Relaxed structures from a DFT study of SiH2I2 adsorbed on Si-terminated hexagonal MoSi2(10-11)

They can include metastable forms and reference structures, such as a clean host or a free molecule. Learned potentials proposed many of the starting structures, and made any amorphous part.

A slab (H2I2Mo18Si43), relaxed in rev-vdW-DF2 with the first 27 atoms held:
65
Lattice="10.3614 0 0 -1.1248 10.3002 0 0 0 25" pbc="T T F"
Si 4.466 0.665 6
Si 9.451 2.389 6.018
Si 7.545 4.098 6
Si 2.169 5.822 6.018
Si 0.262 7.532 6
Si 5.248 9.255 6.018
Si 1.502 1.751 6.596
Si 4.58 5.184 6.596
Si 7.659 8.617 6.596
Si 7.383 1.099 7.139
Mo 5.476 2.832 7.148
Si 0.1 4.532 7.139
Mo 8.555 6.265 7.148
Si 3.179 7.965 7.139
Mo 1.273 9.699 7.148
Mo 9.818 0.487 7.717
Mo 2.536 3.92 7.717
Mo 5.614 7.354 7.717
Si 3.408 1.566 8.296
Mo 8.417 3.292 8.287
Si 6.487 4.999 8.296
Mo 1.134 6.726 8.287
Si -0.796 8.433 8.296
Mo 4.213 10.159 8.287
Si 0.491 2.657 8.839
Si 3.57 6.09 8.839
Si 6.649 9.524 8.839
Si 1.391 0.372 9.375
Si 6.365 2.104 9.431
Si 4.471 3.805 9.374
Si 9.446 5.54 9.43
Si 7.548 7.239 9.374
Si 2.161 8.973 9.429
Si 8.77 1.481 10.083
Si 1.489 4.909 10.077
Si 4.567 8.348 10.084
Mo 2.344 2.555 10.477
Mo 5.421 5.991 10.481
Mo 8.5 9.425 10.48
Si 4.276 0.838 10.591
Si 7.354 4.274 10.588
Si 0.07 7.707 10.59
Mo 6.705 0.191 11.184
Mo 9.786 3.627 11.175
Mo 2.501 7.058 11.169
Mo 5.259 3.054 11.614
Mo 8.339 6.487 11.612
Mo 1.056 9.919 11.615
Si 0.318 1.282 11.84
Si 3.39 4.712 11.838
Si 6.476 8.145 11.836
Si 7.659 2.409 12.227
Si 0.38 5.839 12.228
Si 3.454 9.268 12.231
Si 8.781 0.021 12.831
Si 3.227 1.737 12.826
Si 1.494 3.448 12.828
Si 6.304 5.162 12.823
Si 4.566 6.882 12.83
Si 9.384 8.601 12.823
H 8.181 6.475 15.19
I 1.03 6.338 15.601
I 8.685 3.306 15.727
Si 9.061 5.704 16.108
H 8.826 5.995 17.546

A slab (H2I2Mo18Si43), relaxed in rev-vdW-DF2 with the first 27 atoms held:
65
Lattice="10.3614 0 0 -1.1248 10.3002 0 0 0 25" pbc="T T F"
Si 4.466 0.665 6
Si 9.451 2.389 6.018
Si 7.545 4.098 6
Si 2.169 5.822 6.018
Si 0.262 7.532 6
Si 5.248 9.255 6.018
Si 1.502 1.751 6.596
Si 4.58 5.184 6.596
Si 7.659 8.617 6.596
Si 7.383 1.099 7.139
Mo 5.476 2.832 7.148
Si 0.1 4.532 7.139
Mo 8.555 6.265 7.148
Si 3.179 7.965 7.139
Mo 1.273 9.699 7.148
Mo 9.818 0.487 7.717
Mo 2.536 3.92 7.717
Mo 5.614 7.354 7.717
Si 3.408 1.566 8.296
Mo 8.417 3.292 8.287
Si 6.487 4.999 8.296
Mo 1.134 6.726 8.287
Si -0.796 8.433 8.296
Mo 4.213 10.159 8.287
Si 0.491 2.657 8.839
Si 3.57 6.09 8.839
Si 6.649 9.524 8.839
Si 1.391 0.372 9.374
Si 6.365 2.106 9.43
Si 4.47 3.805 9.375
Si 9.444 5.537 9.432
Si 7.55 7.239 9.373
Si 2.163 8.973 9.43
Si 8.771 1.481 10.084
Si 1.488 4.914 10.083
Si 4.568 8.343 10.077
Mo 2.342 2.558 10.48
Mo 5.423 5.988 10.477
Mo 8.5 9.424 10.481
Si 4.273 0.84 10.59
Si 7.354 4.271 10.591
Si 0.071 7.708 10.587
Mo 6.705 0.191 11.17
Mo 9.784 3.624 11.184
Mo 2.503 7.061 11.174
Mo 5.26 3.052 11.615
Mo 8.338 6.488 11.613
Mo 1.057 9.921 11.611
Si 0.319 1.279 11.835
Si 3.397 4.716 11.842
Si 6.468 8.145 11.838
Si 7.658 2.401 12.231
Si 0.377 5.842 12.226
Si 3.458 9.27 12.227
Si 8.772 0.015 12.83
Si 3.226 1.734 12.823
Si 1.501 3.456 12.832
Si 6.305 5.17 12.826
Si 4.572 6.881 12.828
Si 9.384 8.596 12.823
H 0.863 9.903 15.255
I 4.083 9.787 15.606
I 1.402 6.729 15.724
Si 1.767 9.123 16.14
H 1.555 9.389 17.586

A slab (H2I2Mo18Si43), relaxed in rev-vdW-DF2 with the first 27 atoms held:
65
Lattice="10.3614 0 0 -1.1248 10.3002 0 0 0 25" pbc="T T F"
Si 4.466 0.665 6
Si 9.451 2.389 6.018
Si 7.545 4.098 6
Si 2.169 5.822 6.018
Si 0.262 7.532 6
Si 5.248 9.255 6.018
Si 1.502 1.751 6.596
Si 4.58 5.184 6.596
Si 7.659 8.617 6.596
Si 7.383 1.099 7.139
Mo 5.476 2.832 7.148
Si 0.1 4.532 7.139
Mo 8.555 6.265 7.148
Si 3.179 7.965 7.139
Mo 1.273 9.699 7.148
Mo 9.818 0.487 7.717
Mo 2.536 3.92 7.717
Mo 5.614 7.354 7.717
Si 3.408 1.566 8.296
Mo 8.417 3.292 8.287
Si 6.487 4.999 8.296
Mo 1.134 6.726 8.287
Si -0.796 8.433 8.296
Mo 4.213 10.159 8.287
Si 0.491 2.657 8.839
Si 3.57 6.09 8.839
Si 6.649 9.524 8.839
Si 1.391 0.372 9.374
Si 6.365 2.106 9.429
Si 4.47 3.806 9.375
Si 9.444 5.537 9.431
Si 7.549 7.239 9.374
Si 2.163 8.973 9.43
Si 8.771 1.481 10.084
Si 1.488 4.914 10.083
Si 4.568 8.343 10.078
Mo 2.342 2.558 10.48
Mo 5.423 5.989 10.477
Mo 8.5 9.424 10.481
Si 4.273 0.841 10.59
Si 7.354 4.271 10.591
Si 0.071 7.708 10.588
Mo 6.704 0.191 11.169
Mo 9.783 3.624 11.184
Mo 2.503 7.061 11.175
Mo 5.26 3.052 11.615
Mo 8.338 6.487 11.614
Mo 1.057 9.921 11.612
Si 0.318 1.278 11.836
Si 3.397 4.716 11.84
Si 6.468 8.146 11.838
Si 7.658 2.401 12.231
Si 0.377 5.842 12.228
Si 3.459 9.272 12.228
Si 8.77 0.015 12.83
Si 3.227 1.734 12.823
Si 1.499 3.455 12.831
Si 6.306 5.17 12.826
Si 4.572 6.882 12.828
Si 9.383 8.596 12.823
H 0.895 9.927 15.191
I 4.106 9.785 15.601
I 1.396 6.758 15.731
Si 1.775 9.156 16.109
H 1.54 9.45 17.547

A slab (H2I2Mo18Si43), relaxed in rev-vdW-DF2 with the first 27 atoms held:
65
Lattice="10.3614 0 0 -1.1248 10.3002 0 0 0 25" pbc="T T F"
Si 4.466 0.665 6
Si 9.451 2.389 6.018
Si 7.545 4.098 6
Si 2.169 5.822 6.018
Si 0.262 7.532 6
Si 5.248 9.255 6.018
Si 1.502 1.751 6.596
Si 4.58 5.184 6.596
Si 7.659 8.617 6.596
Si 7.383 1.099 7.139
Mo 5.476 2.832 7.148
Si 0.1 4.532 7.139
Mo 8.555 6.265 7.148
Si 3.179 7.965 7.139
Mo 1.273 9.699 7.148
Mo 9.818 0.487 7.717
Mo 2.536 3.92 7.717
Mo 5.614 7.354 7.717
Si 3.408 1.566 8.296
Mo 8.417 3.292 8.287
Si 6.487 4.999 8.296
Mo 1.134 6.726 8.287
Si -0.796 8.433 8.296
Mo 4.213 10.159 8.287
Si 0.491 2.657 8.839
Si 3.57 6.09 8.839
Si 6.649 9.524 8.839
Si 1.392 0.372 9.374
Si 6.367 2.106 9.43
Si 4.469 3.805 9.374
Si 9.444 5.539 9.429
Si 7.549 7.239 9.375
Si 2.161 8.971 9.431
Si 8.771 1.476 10.078
Si 1.488 4.914 10.084
Si 4.567 8.348 10.083
Mo 2.342 2.558 10.481
Mo 5.421 5.992 10.48
Mo 8.501 9.422 10.477
Si 4.275 0.841 10.588
Si 7.352 4.274 10.59
Si 0.072 7.705 10.591
Mo 6.707 0.194 11.175
Mo 9.783 3.624 11.169
Mo 2.501 7.057 11.184
Mo 5.26 3.054 11.613
Mo 8.338 6.486 11.615
Mo 1.055 9.921 11.614
Si 0.31 1.279 11.838
Si 3.397 4.712 11.836
Si 6.476 8.149 11.84
Si 7.662 2.405 12.228
Si 0.375 5.834 12.231
Si 3.455 9.276 12.228
Si 8.776 0.015 12.828
Si 3.225 1.73 12.823
Si 1.487 3.449 12.83
Si 6.306 5.168 12.823
Si 4.578 6.889 12.831
Si 9.385 8.604 12.826
H 5.104 3.04 15.187
I 8.314 2.907 15.601
I 4.487 10.172 15.728
Si 5.984 2.272 16.107
H 5.746 2.564 17.544

A slab (H2I2Mo18Si43), relaxed in rev-vdW-DF2 with the first 27 atoms held:
65
Lattice="10.3614 0 0 -1.1248 10.3002 0 0 0 25" pbc="T T F"
Si 4.466 0.665 6
Si 9.451 2.389 6.018
Si 7.545 4.098 6
Si 2.169 5.822 6.018
Si 0.262 7.532 6
Si 5.248 9.255 6.018
Si 1.502 1.751 6.596
Si 4.58 5.184 6.596
Si 7.659 8.617 6.596
Si 7.383 1.099 7.139
Mo 5.476 2.832 7.148
Si 0.1 4.532 7.139
Mo 8.555 6.265 7.148
Si 3.179 7.965 7.139
Mo 1.273 9.699 7.148
Mo 9.818 0.487 7.717
Mo 2.536 3.92 7.717
Mo 5.614 7.354 7.717
Si 3.408 1.566 8.296
Mo 8.417 3.292 8.287
Si 6.487 4.999 8.296
Mo 1.134 6.726 8.287
Si -0.796 8.433 8.296
Mo 4.213 10.159 8.287
Si 0.491 2.657 8.839
Si 3.57 6.09 8.839
Si 6.649 9.524 8.839
Si 1.391 0.373 9.375
Si 6.364 2.104 9.432
Si 4.47 3.806 9.375
Si 9.445 5.537 9.431
Si 7.549 7.239 9.372
Si 2.162 8.974 9.428
Si 8.77 1.485 10.088
Si 1.488 4.909 10.079
Si 4.567 8.348 10.084
Mo 2.343 2.554 10.477
Mo 5.419 5.991 10.479
Mo 8.501 9.427 10.477
Si 4.276 0.838 10.591
Si 7.356 4.274 10.591
Si 0.068 7.711 10.588
Mo 6.705 0.191 11.184
Mo 9.787 3.628 11.192
Mo 2.499 7.06 11.165
Mo 5.259 3.054 11.616
Mo 8.337 6.49 11.609
Mo 1.057 9.918 11.615
Si 0.32 1.278 11.836
Si 3.388 4.714 11.842
Si 6.474 8.145 11.833
Si 7.659 2.409 12.238
Si 0.38 5.852 12.227
Si 3.456 9.266 12.232
Si 8.78 0.015 12.83
Si 3.229 1.734 12.823
Si 1.504 3.449 12.826
Si 6.302 5.175 12.82
Si 4.559 6.885 12.83
Si 9.381 8.598 12.827
H 8.802 4.548 14.769
I 1.022 6.32 15.567
Si 9.165 5.317 15.992
I 7.479 7.04 16.401
H 9.291 4.465 17.203
